Relaxed surfaces of LiCu6O8 (P-1)

Miller indices refer to the conventional cell with roughly a = 5.6 Å, b = 5.8 Å, c = 5.1 Å, alpha = 82.3°, beta = 97.7°, gamma = 107.7°. A slab's termination, or an adsorbate's site, needn't be the most stable one. Unless it was free, the lattice is the bulk crystal's, which may come from another functional.

A (02-1) slab (24 Cu, 4 Li and 32 O atoms, net moment 4 μB), relaxed in r2SCAN with the first 30 atoms held:
60
Lattice="5.5584 0 0 -2.8861 11.7478 0 0 0 22.4417" pbc="T T F"
O 4.812 1.788 9.54
O 0.578 7.705 9.472
O 2.061 1.748 9.694
O 3.481 7.617 9.67
Cu 2.75 0.017 10.01
Cu 0.657 2.953 10.028
Cu -1.404 5.868 10.049
Cu -0.748 8.845 9.995
Cu 3.429 2.913 10.069
Cu 2.017 8.787 10.057
Li 2.625 11.703 10.081
O 0.602 10.052 10.273
O -0.777 4.101 10.474
O 2.073 4.067 10.544
O -2.113 9.944 10.568
O 2.83 0.305 11.873
O -1.38 6.136 11.941
O 0.175 0.217 12.072
O 1.427 6.095 12.096
Cu 1.504 1.444 12.397
Cu 2.117 4.364 12.412
Cu 0.023 7.3 12.429
Cu 4.27 1.386 12.458
Li -0.68 4.303 12.482
Cu 2.795 7.26 12.47
Cu -2.038 10.215 12.451
O 2.854 2.652 12.675
O -1.411 8.449 12.875
O 1.44 8.414 12.946
O 0.14 2.543 12.97
O -0.204 9.135 7.185
O 2.512 9.171 7.232
O 4.131 3.302 7.311
O 1.207 3.375 7.275
O 1.259 5.804 7.409
Cu 2.648 4.49 7.542
Cu -0.107 4.56 7.498
Cu 0.549 7.486 7.622
Cu -1.635 10.34 7.575
Cu 1.145 10.324 7.596
Cu 4.819 1.605 7.677
Li 3.249 7.448 7.758
O 2.49 11.551 7.899
O 4.065 5.678 8.042
O -0.204 11.467 8.107
O 2.265 4.663 14.315
O -1.985 10.426 14.477
O -0.375 4.539 14.626
Cu 0.264 2.775 14.816
Li -1.43 8.516 14.81
Cu 1.362 8.615 14.8
Cu 0.943 5.798 14.875
Cu 3.722 5.765 14.895
Cu -0.587 11.605 14.955
Cu 2.178 11.56 14.983
O 0.793 10.341 15.063
O 0.853 1.047 15.225
O 3.719 0.982 15.177
O 2.281 7.031 15.198
O -0.414 6.948 15.275

A (02-1) slab (24 Cu, 4 Li and 32 O atoms, net moment 3.8 μB), relaxed in r2SCAN with the first 30 atoms held:
60
Lattice="5.5584 0 0 -2.8861 11.7478 0 0 0 22.4417" pbc="T T F"
O -0.204 9.135 5.935
O 1.207 3.375 6.025
O 2.512 9.171 5.982
O 4.131 3.302 6.061
Cu -0.107 4.56 6.248
O 1.259 5.804 6.159
Cu 2.648 4.49 6.292
Cu -1.635 10.34 6.325
Cu 1.145 10.324 6.346
Cu 4.819 1.605 6.427
Cu 0.549 7.486 6.372
Li 3.249 7.448 6.508
O 2.49 11.551 6.649
O 4.065 5.678 6.792
O -0.204 11.467 6.857
O 0.578 7.705 8.222
O 4.812 1.788 8.29
O 2.061 1.748 8.444
O 3.481 7.617 8.42
Cu -0.748 8.845 8.745
Cu 2.75 0.017 8.76
Cu 3.429 2.913 8.819
Cu 0.657 2.953 8.778
Cu -1.404 5.868 8.799
Cu 2.017 8.787 8.807
Li 2.625 11.703 8.831
O 0.602 10.052 9.023
O -0.777 4.101 9.224
O 2.073 4.067 9.294
O -2.113 9.944 9.318
O 2.8 0.262 10.63
O -1.367 6.099 10.702
O 0.138 0.187 10.843
O 1.459 6.061 10.869
Cu 1.473 1.422 11.104
Cu 0.042 7.287 11.123
Cu 2.821 7.252 11.148
Cu 4.23 1.358 11.242
Li -0.598 4.355 11.213
Cu 2.173 4.355 11.175
Cu -2.025 10.213 11.231
O 2.818 2.624 11.404
O 1.474 8.449 11.482
O 0.111 2.573 11.554
O -1.4 8.447 11.551
O 2.343 4.654 13.057
O -1.941 10.407 13.217
O -0.293 4.553 13.319
Cu 0.327 2.785 13.427
Cu 1.388 8.638 13.366
Li -1.432 8.481 13.512
Cu 1.023 5.817 13.562
Cu 3.8 5.781 13.576
Cu -0.54 11.609 13.62
O 0.839 10.352 13.726
Cu 2.225 11.565 13.658
O 3.769 1.001 13.766
O 2.356 7.08 13.802
O 0.901 1.059 13.852
O -0.334 6.973 13.931

A (02-1) slab (24 Cu, 4 Li and 32 O atoms, net moment 4 μB), relaxed in r2SCAN with the first 30 atoms held:
60
Lattice="5.5584 0 0 -2.8861 11.7478 0 0 0 22.4417" pbc="T T F"
O -0.414 6.948 5.916
O 0.853 1.047 5.967
O 3.719 0.982 6.015
O 2.281 7.031 5.993
O 0.793 10.341 6.129
Cu -0.587 11.605 6.236
Cu 2.178 11.56 6.208
Cu 0.943 5.798 6.317
Cu 3.722 5.765 6.297
Cu 0.264 2.775 6.376
Li -1.43 8.516 6.382
Cu 1.362 8.615 6.392
O -0.375 4.539 6.566
O -1.985 10.426 6.715
O 2.265 4.663 6.876
O 0.14 2.543 8.222
O 1.44 8.414 8.246
O -1.411 8.449 8.316
O 2.854 2.652 8.517
Cu 4.27 1.386 8.733
Li -0.68 4.303 8.709
Cu 2.795 7.26 8.721
Cu -2.038 10.215 8.741
Cu 1.504 1.444 8.795
Cu 2.117 4.364 8.78
Cu 0.023 7.3 8.762
O 0.175 0.217 9.12
O 1.427 6.095 9.096
O 2.83 0.305 9.318
O -1.38 6.136 9.25
O -2.101 9.995 10.647
O -0.786 4.134 10.742
O 2.083 4.102 10.658
O 0.621 10.087 10.917
Cu 3.426 2.927 11.079
Cu 2.04 8.818 11.08
Cu -0.731 8.863 11.117
Li 2.555 11.684 11.104
Cu 2.71 0.017 11.186
Cu 0.662 2.978 11.191
Cu -1.429 5.879 11.176
O 2.073 1.749 11.449
O 4.798 1.756 11.487
O 3.497 7.645 11.454
O 0.6 7.666 11.464
O -0.321 11.46 13.07
O 4.044 5.707 13.155
Cu 0.706 7.49 13.348
O 2.326 11.539 13.278
Cu 4.633 1.571 13.375
Li 3.524 7.628 13.436
Cu -1.772 10.317 13.544
Cu 1.004 10.285 13.53
Cu 2.639 4.511 13.58
Cu -0.124 4.554 13.623
O 1.26 5.771 13.689
O 4.085 3.308 13.794
O 1.219 3.384 13.792
O -0.331 9.02 13.778
O 2.363 9.107 13.857

A (02-1) slab with F added as an adsorbate (48 Cu, 1 F, 8 Li and 64 O atoms, net moment 8 μB), relaxed in r2SCAN with the first 60 atoms held:
121
Lattice="11.1169 0 0 -2.8861 11.7478 0 0 0 22.4417" pbc="T T F"
O -0.204 9.135 5.935
O 5.354 9.135 5.935
O 1.207 3.375 6.025
O 6.766 3.375 6.025
O 2.512 9.171 5.982
O 8.071 9.171 5.982
O 4.131 3.302 6.061
O 9.69 3.302 6.061
Cu -0.107 4.56 6.248
Cu 5.451 4.56 6.248
O 1.259 5.804 6.159
O 6.817 5.804 6.159
Cu 2.648 4.49 6.292
Cu 8.206 4.49 6.292
Cu -1.635 10.34 6.325
Cu 1.145 10.324 6.346
Cu 3.923 10.34 6.325
Cu 6.703 10.324 6.346
Cu 4.819 1.605 6.427
Cu 10.378 1.605 6.427
Cu 0.549 7.486 6.372
Cu 6.108 7.486 6.372
Li 3.249 7.448 6.508
Li 8.807 7.448 6.508
O 2.49 11.551 6.649
O 8.049 11.551 6.649
O 4.065 5.678 6.792
O 9.623 5.678 6.792
O -0.204 11.467 6.857
O 5.354 11.467 6.857
O 0.578 7.705 8.222
O 6.136 7.705 8.222
O 4.812 1.788 8.29
O 10.37 1.788 8.29
O 2.061 1.748 8.444
O 7.619 1.748 8.444
O 3.481 7.617 8.42
O 9.04 7.617 8.42
Cu -0.748 8.845 8.745
Cu 4.81 8.845 8.745
Cu 2.75 0.017 8.76
Cu 8.309 0.017 8.76
Cu 3.429 2.913 8.819
Cu 8.987 2.913 8.819
Cu 0.657 2.953 8.778
Cu 6.215 2.953 8.778
Cu -1.404 5.868 8.799
Cu 4.154 5.868 8.799
Cu 2.017 8.787 8.807
Cu 7.576 8.787 8.807
Li 2.625 11.703 8.831
Li 8.184 11.703 8.831
O 0.602 10.052 9.023
O 6.16 10.052 9.023
O -0.777 4.101 9.224
O 4.781 4.101 9.224
O 2.073 4.067 9.294
O 7.632 4.067 9.294
O -2.113 9.944 9.318
O 3.446 9.944 9.318
O 2.851 0.268 10.62
O 8.427 0.287 10.624
O -1.432 6.075 10.706
O 4.106 6.097 10.709
O 0.203 0.199 10.844
O 5.788 0.201 10.822
O 1.375 6.04 10.887
O 6.929 6.047 10.864
Cu 1.538 1.432 11.103
Cu 7.104 1.445 11.103
Cu 8.304 7.228 11.143
Cu 4.294 1.354 11.235
Cu 9.857 1.38 11.22
Li -0.722 4.287 11.237
Cu 2.107 4.33 11.18
Li 4.849 4.305 11.216
Cu 7.656 4.35 11.176
Cu -0.033 7.231 11.215
Cu 2.732 7.238 11.199
Cu 5.509 7.273 11.167
Cu -1.969 10.217 11.224
Cu 3.612 10.225 11.207
O 2.885 2.639 11.365
O 8.441 2.663 11.396
O 0.182 2.587 11.544
O 5.734 2.585 11.542
O 6.958 8.427 11.478
O -1.461 8.413 11.553
O 4.072 8.438 11.569
O 1.362 8.368 11.677
O 2.176 4.54 13.084
O 7.693 4.609 13.068
O 3.871 10.522 13.092
O -1.763 10.438 13.186
O -0.518 4.45 13.309
O 5.069 4.5 13.29
Cu 7.026 8.674 13.339
O 1.055 10.444 13.342
Cu 0.229 2.723 13.449
Cu 5.849 2.773 13.437
Li -1.192 8.567 13.477
Cu 1.701 8.663 13.508
Cu -0.344 11.661 13.527
Cu 0.817 5.69 13.565
Cu 3.608 5.674 13.59
Cu 9.157 5.714 13.592
Cu 6.367 5.775 13.565
Cu 2.44 11.612 13.577
Cu 5.229 11.714 13.572
O 3.978 1.049 13.695
O 6.577 10.407 13.723
Cu 7.983 11.592 13.673
O 9.57 1.083 13.784
O 2.188 6.85 13.845
O 7.705 7.01 13.834
O 1.07 1.087 13.854
O 6.637 1.13 13.852
O -0.528 6.85 13.922
O 4.981 6.874 13.955
Li 4.188 8.683 14.095
F 2.661 9.081 15.029

A (02-1) slab with F added as an adsorbate (48 Cu, 1 F, 8 Li and 64 O atoms, net moment 8.2 μB), relaxed in r2SCAN with the first 60 atoms held:
121
Lattice="11.1169 0 0 -2.8861 11.7478 0 0 0 22.4417" pbc="T T F"
O -0.414 6.948 5.916
O 5.144 6.948 5.916
O 0.853 1.047 5.967
O 3.719 0.982 6.015
O 6.412 1.047 5.967
O 9.278 0.982 6.015
O 2.281 7.031 5.993
O 7.84 7.031 5.993
O 0.793 10.341 6.129
O 6.351 10.341 6.129
Cu -0.587 11.605 6.236
Cu 2.178 11.56 6.208
Cu 4.971 11.605 6.236
Cu 7.736 11.56 6.208
Cu 0.943 5.798 6.317
Cu 3.722 5.765 6.297
Cu 6.501 5.798 6.317
Cu 9.281 5.765 6.297
Cu 0.264 2.775 6.376
Cu 5.823 2.775 6.376
Li -1.43 8.516 6.382
Li 4.128 8.516 6.382
Cu 1.362 8.615 6.392
Cu 6.92 8.615 6.392
O -0.375 4.539 6.566
O 5.183 4.539 6.566
O -1.985 10.426 6.715
O 3.573 10.426 6.715
O 2.265 4.663 6.876
O 7.823 4.663 6.876
O 0.14 2.543 8.222
O 5.698 2.543 8.222
O 1.44 8.414 8.246
O 6.998 8.414 8.246
O -1.411 8.449 8.316
O 4.148 8.449 8.316
O 2.854 2.652 8.517
O 8.413 2.652 8.517
Cu 4.27 1.386 8.733
Cu 9.828 1.386 8.733
Li -0.68 4.303 8.709
Li 4.878 4.303 8.709
Cu 2.795 7.26 8.721
Cu 8.354 7.26 8.721
Cu -2.038 10.215 8.741
Cu 3.521 10.215 8.741
Cu 1.504 1.444 8.795
Cu 7.063 1.444 8.795
Cu 2.117 4.364 8.78
Cu 7.675 4.364 8.78
Cu 0.023 7.3 8.762
Cu 5.582 7.3 8.762
O 0.175 0.217 9.12
O 5.734 0.217 9.12
O 1.427 6.095 9.096
O 6.986 6.095 9.096
O 2.83 0.305 9.318
O 8.389 0.305 9.318
O -1.38 6.136 9.25
O 4.179 6.136 9.25
O 7.599 4.095 10.644
O -0.853 4.125 10.747
O 2.029 4.082 10.651
O 4.688 4.126 10.737
O -2.063 10.01 10.651
O 3.505 9.985 10.652
O 0.681 10.079 10.897
O 6.224 10.097 10.917
Li 0.047 0.02 11.144
Cu 3.362 2.905 11.076
Cu 8.926 2.915 11.078
Cu 4.022 5.863 11.148
Cu 2.098 8.824 11.126
Cu -0.689 8.876 11.117
Li 2.69 11.739 11.127
Cu 2.797 0.02 11.188
Cu 8.344 0.041 11.186
Cu 0.603 2.964 11.181
Cu 6.163 2.982 11.189
Cu 9.61 5.871 11.169
Cu 4.881 8.868 11.169
Cu 7.638 8.87 11.169
O 2.018 1.711 11.43
O 7.575 1.729 11.409
O 4.741 1.748 11.479
O 10.292 1.745 11.483
O 3.543 7.648 11.466
O 0.645 7.685 11.479
O 9.078 7.671 11.457
O 6.236 7.741 11.66
O 3.756 5.596 13.038
O 9.384 5.666 13.127
O -0.102 11.503 13.08
O 5.42 11.568 13.082
O 2.539 11.595 13.236
O 8.134 11.636 13.245
Cu 0.564 7.444 13.337
Cu 4.687 1.594 13.385
Cu 10.317 1.637 13.397
O 6.573 5.678 13.358
Li 8.75 7.505 13.384
Cu 2.391 4.401 13.517
Cu 7.962 4.443 13.482
Cu 5.18 4.507 13.545
Cu 5.888 7.45 13.495
Cu 1.234 10.332 13.544
Cu 6.786 10.411 13.529
Cu -0.362 4.523 13.631
Cu -1.554 10.386 13.561
Cu 3.992 10.428 13.564
O 6.517 3.315 13.675
O 1.04 5.714 13.7
O 3.875 3.234 13.778
O 0.933 3.286 13.754
O 9.447 3.267 13.777
O -0.109 9.108 13.841
O 5.412 9.264 13.842
O 2.623 9.22 13.896
O 8.138 9.243 13.863
Li 3.384 7.391 14.07
F 4.913 7.025 15.009

A (02-1) slab with F added as an adsorbate (48 Cu, 1 F, 8 Li and 64 O atoms, net moment 6.1 μB), relaxed in r2SCAN with the first 60 atoms held:
121
Lattice="11.1169 0 0 -2.8861 11.7478 0 0 0 22.4417" pbc="T T F"
O -0.204 9.135 5.935
O 5.354 9.135 5.935
O 1.207 3.375 6.025
O 6.766 3.375 6.025
O 2.512 9.171 5.982
O 8.071 9.171 5.982
O 4.131 3.302 6.061
O 9.69 3.302 6.061
Cu -0.107 4.56 6.248
Cu 5.451 4.56 6.248
O 1.259 5.804 6.159
O 6.817 5.804 6.159
Cu 2.648 4.49 6.292
Cu 8.206 4.49 6.292
Cu -1.635 10.34 6.325
Cu 1.145 10.324 6.346
Cu 3.923 10.34 6.325
Cu 6.703 10.324 6.346
Cu 4.819 1.605 6.427
Cu 10.378 1.605 6.427
Cu 0.549 7.486 6.372
Cu 6.108 7.486 6.372
Li 3.249 7.448 6.508
Li 8.807 7.448 6.508
O 2.49 11.551 6.649
O 8.049 11.551 6.649
O 4.065 5.678 6.792
O 9.623 5.678 6.792
O -0.204 11.467 6.857
O 5.354 11.467 6.857
O 0.578 7.705 8.222
O 6.136 7.705 8.222
O 4.812 1.788 8.29
O 10.37 1.788 8.29
O 2.061 1.748 8.444
O 7.619 1.748 8.444
O 3.481 7.617 8.42
O 9.04 7.617 8.42
Cu -0.748 8.845 8.745
Cu 4.81 8.845 8.745
Cu 2.75 0.017 8.76
Cu 8.309 0.017 8.76
Cu 3.429 2.913 8.819
Cu 8.987 2.913 8.819
Cu 0.657 2.953 8.778
Cu 6.215 2.953 8.778
Cu -1.404 5.868 8.799
Cu 4.154 5.868 8.799
Cu 2.017 8.787 8.807
Cu 7.576 8.787 8.807
Li 2.625 11.703 8.831
Li 8.184 11.703 8.831
O 0.602 10.052 9.023
O 6.16 10.052 9.023
O -0.777 4.101 9.224
O 4.781 4.101 9.224
O 2.073 4.067 9.294
O 7.632 4.067 9.294
O -2.113 9.944 9.318
O 3.446 9.944 9.318
O 2.779 0.276 10.625
O 8.354 0.266 10.627
O -1.343 6.112 10.69
O 4.223 6.108 10.697
O 0.127 0.192 10.848
O 5.687 0.18 10.845
O 1.497 6.079 10.839
O 7.049 6.074 10.865
Cu 1.453 1.429 11.149
Cu 7.021 1.42 11.098
Cu 0.073 7.295 11.121
Cu 5.631 7.293 11.127
Cu 8.41 7.263 11.148
Li -0.602 4.337 11.187
Cu 2.182 4.368 11.16
Li 4.958 4.35 11.217
Cu 7.739 4.361 11.169
Cu 2.856 7.258 11.151
Cu -2.024 10.218 11.229
Cu 3.534 10.207 11.233
Cu 9.774 1.347 11.314
Cu 4.214 1.354 11.26
O 2.805 2.634 11.406
O 8.363 2.627 11.392
O 5.662 2.57 11.546
O 1.51 8.45 11.501
O -1.371 8.456 11.547
O 7.063 8.452 11.501
O 4.191 8.448 11.559
O 0.096 2.563 11.687
O 2.372 4.678 13.017
O -0.298 4.61 13.144
O 7.934 4.654 13.051
O -1.948 10.387 13.217
O 3.612 10.368 13.229
O 5.284 4.547 13.306
Cu 5.875 2.765 13.421
Cu 1.454 8.631 13.387
Cu 6.993 8.617 13.39
Cu 0.307 2.834 13.513
Cu 1.039 5.809 13.549
Cu 9.377 5.782 13.55
Li -1.364 8.512 13.517
Li 4.19 8.487 13.531
O 9.306 0.979 13.646
Cu 3.822 5.779 13.581
Cu 6.605 5.8 13.575
Cu 2.227 11.54 13.637
Cu 7.773 11.547 13.62
Cu -0.533 11.598 13.577
Cu 5.015 11.571 13.592
O 0.892 1.033 13.716
O 3.792 0.996 13.658
O 0.849 10.326 13.722
O 6.397 10.318 13.747
O 6.463 1.032 13.811
O 7.947 7.05 13.843
O 2.37 7.057 13.846
O -0.33 6.955 13.91
O 5.254 6.959 13.943
F 0.533 3.219 15.211

A (02-1) slab (48 Cu, 8 Li and 64 O atoms, net moment 7.6 μB), relaxed in r2SCAN with the first 60 atoms held:
120
Lattice="11.1169 0 0 -2.8861 11.7478 0 0 0 22.4417" pbc="T T F"
O -0.204 9.135 5.935
O 5.354 9.135 5.935
O 1.207 3.375 6.025
O 6.766 3.375 6.025
O 2.512 9.171 5.982
O 8.071 9.171 5.982
O 4.131 3.302 6.061
O 9.69 3.302 6.061
Cu -0.107 4.56 6.248
Cu 5.451 4.56 6.248
O 1.259 5.804 6.159
O 6.817 5.804 6.159
Cu 2.648 4.49 6.292
Cu 8.206 4.49 6.292
Cu -1.635 10.34 6.325
Cu 1.145 10.324 6.346
Cu 3.923 10.34 6.325
Cu 6.703 10.324 6.346
Cu 4.819 1.605 6.427
Cu 10.378 1.605 6.427
Cu 0.549 7.486 6.372
Cu 6.108 7.486 6.372
Li 3.249 7.448 6.508
Li 8.807 7.448 6.508
O 2.49 11.551 6.649
O 8.049 11.551 6.649
O 4.065 5.678 6.792
O 9.623 5.678 6.792
O -0.204 11.467 6.857
O 5.354 11.467 6.857
O 0.578 7.705 8.222
O 6.136 7.705 8.222
O 4.812 1.788 8.29
O 10.37 1.788 8.29
O 2.061 1.748 8.444
O 7.619 1.748 8.444
O 3.481 7.617 8.42
O 9.04 7.617 8.42
Cu -0.748 8.845 8.745
Cu 4.81 8.845 8.745
Cu 2.75 0.017 8.76
Cu 8.309 0.017 8.76
Cu 3.429 2.913 8.819
Cu 8.987 2.913 8.819
Cu 0.657 2.953 8.778
Cu 6.215 2.953 8.778
Cu -1.404 5.868 8.799
Cu 4.154 5.868 8.799
Cu 2.017 8.787 8.807
Cu 7.576 8.787 8.807
Li 2.625 11.703 8.831
Li 8.184 11.703 8.831
O 0.602 10.052 9.023
O 6.16 10.052 9.023
O -0.777 4.101 9.224
O 4.781 4.101 9.224
O 2.073 4.067 9.294
O 7.632 4.067 9.294
O -2.113 9.944 9.318
O 3.446 9.944 9.318
O 2.798 0.262 10.63
O 8.357 0.263 10.63
O -1.366 6.099 10.702
O 4.191 6.099 10.702
O 0.136 0.186 10.844
O 5.694 0.187 10.844
O 1.46 6.062 10.869
O 7.019 6.062 10.868
Cu 1.471 1.422 11.104
Cu 7.029 1.423 11.104
Cu 0.042 7.288 11.124
Cu 2.822 7.253 11.149
Cu 5.601 7.288 11.124
Cu 8.381 7.253 11.149
Cu 4.228 1.357 11.243
Cu 9.786 1.357 11.244
Li -0.603 4.352 11.215
Cu 2.172 4.355 11.174
Li 4.955 4.352 11.214
Cu 7.73 4.356 11.174
Cu -2.025 10.214 11.232
Cu 3.533 10.213 11.232
O 2.817 2.624 11.403
O 8.375 2.625 11.403
O 1.475 8.45 11.482
O 7.034 8.45 11.481
O 0.109 2.572 11.554
O 5.668 2.572 11.554
O -1.399 8.447 11.553
O 4.158 8.447 11.553
O 2.344 4.654 13.056
O 7.903 4.655 13.056
O -1.937 10.408 13.219
O 3.622 10.408 13.22
O -0.291 4.554 13.317
O 5.267 4.553 13.318
Cu 0.33 2.787 13.427
Cu 5.886 2.786 13.427
Cu 1.389 8.638 13.366
Cu 6.948 8.639 13.365
Li -1.436 8.48 13.516
Li 4.12 8.478 13.517
Cu 1.024 5.817 13.56
Cu 3.802 5.781 13.575
Cu 6.582 5.818 13.56
Cu 9.361 5.782 13.574
Cu -0.535 11.611 13.62
Cu 5.023 11.611 13.618
O 0.844 10.353 13.724
O 6.402 10.353 13.722
Cu 2.23 11.566 13.658
Cu 7.789 11.567 13.656
O 3.775 1.003 13.767
O 9.332 1.003 13.763
O 6.464 1.061 13.849
O 2.358 7.079 13.799
O 7.916 7.08 13.799
O 0.906 1.061 13.851
O -0.332 6.974 13.93
O 5.226 6.973 13.93
